Relaxed surfaces of AlSbCdSe (Pca21)

Miller indices refer to the conventional cell with roughly a = 7.5 Å, b = 8.6 Å, c = 7.0 Å. A slab's termination, or an adsorbate's site, needn't be the most stable one. Unless it was free, the lattice is the bulk crystal's, which may come from another functional.

A (010) slab (8 Al, 8 Cd, 8 Sb and 8 Se atoms), relaxed in r2SCAN+rVV10:
32
Lattice="7.1153 0 0 0 7.493 0 0 0 29.3532" pbc="T T F"
Se 2.95 0.491 7.088
Se 6.508 3.255 7.088
Cd 0.463 0.952 7.778
Cd 4.021 2.794 7.778
Al 7.064 4.249 9.206
Al 3.506 6.99 9.206
Sb 2.593 4.501 9.394
Sb 6.151 6.738 9.394
Sb 2.595 0.734 11.388
Sb 6.152 3.013 11.388
Al 7.061 0.52 11.54
Al 3.503 3.226 11.54
Cd 0.213 4.417 13.45
Cd 3.77 6.822 13.45
Se 2.891 4.288 13.633
Se 6.449 6.952 13.633
Se 2.891 0.541 15.72
Se 6.449 3.205 15.72
Cd 0.213 0.671 15.903
Cd 3.77 3.076 15.903
Al 7.061 4.267 17.813
Al 3.503 6.973 17.813
Sb 2.595 4.48 17.965
Sb 6.152 6.759 17.965
Sb 2.593 0.755 19.959
Sb 6.151 2.992 19.959
Al 7.064 0.503 20.147
Al 3.506 3.244 20.147
Cd 0.463 4.699 21.575
Cd 4.021 6.541 21.575
Se 2.95 4.238 22.266
Se 6.508 7.002 22.266
